Relaxed point defects in Pb2Bi2Te5 (P-3m1)

Each is one defect in a periodic cell, named by the atoms that it adds and removes. Nearby atoms may have rearranged, and its site needn't be the most stable one. Unless it was free, the lattice is the bulk crystal's, which may come from another functional.

One Te vacancy (Bi14Pb14Te34), relaxed in r2SCAN+rVV10:
62
Lattice="-8.9515 -7.7522 0 11.1894 -3.8761 0 -20.1409 -3.8761 17.9554" pbc="T T T"
Te -4.465 -7.756 0.018
Te 4.492 -7.763 0.022
Te 0.001 -7.733 0.022
Te -2.238 -3.876 0.045
Te 2.236 -3.865 0.018
Te 6.705 -3.884 0.018
Te -0.017 -0.009 0.022
Pb -6.714 -9.054 1.944
Pb -2.246 -9.039 1.944
Pb 2.238 -9.044 1.925
Pb 4.484 -5.163 1.944
Pb -4.434 -5.194 1.975
Pb 0.001 -5.119 1.975
Pb -2.281 -1.315 1.975
Te -4.476 -10.336 3.85
Te 0.005 -10.332 3.863
Te -6.72 -6.458 3.863
Te -2.176 -6.479 3.907
Te 2.239 -6.467 3.863
Te -4.523 -2.628 3.907
Te -0.015 -2.521 3.907
Bi -6.715 -11.617 5.891
Bi -13.436 -7.759 5.891
Bi -4.465 -7.757 5.891
Bi 0.14 -7.826 5.871
Bi -8.958 -7.594 5.871
Bi -6.847 -3.961 5.871
Bi -2.238 -3.876 5.882
Te -15.683 -9.089 7.493
Te -11.157 -9.008 7.491
Te -6.743 -9.007 7.493
Te -2.191 -9.037 7.493
Te -4.524 -5.159 7.491
Te 0.016 -5.214 7.491
Te -17.896 -10.37 10.437
Te -15.665 -6.46 10.441
Te -6.746 -6.45 10.437
Te -11.164 -6.437 10.437
Te -13.419 -10.339 10.458
Te -8.958 -10.342 10.458
Te -2.24 -6.452 10.458
Bi -15.667 -11.635 12.098
Bi -11.189 -11.628 12.123
Bi -17.901 -7.754 12.091
Bi -4.478 -7.753 12.091
Bi -13.427 -7.75 12.091
Bi -8.957 -7.748 12.098
Bi -11.183 -3.874 12.098
Te -17.903 -12.92 14.122
Te -13.43 -12.934 14.122
Te -20.127 -9.04 14.122
Te -15.651 -9.036 14.106
Te -11.2 -9.035 14.122
Te -17.903 -5.185 14.106
Te -13.442 -5.16 14.106
Pb -15.676 -14.223 16.047
Pb -22.373 -10.336 16.025
Pb -17.889 -10.341 16.047
Pb -13.43 -10.341 16.025
Pb -20.144 -6.455 16.025
Pb -15.665 -6.46 16.026
Pb -11.193 -6.445 16.047
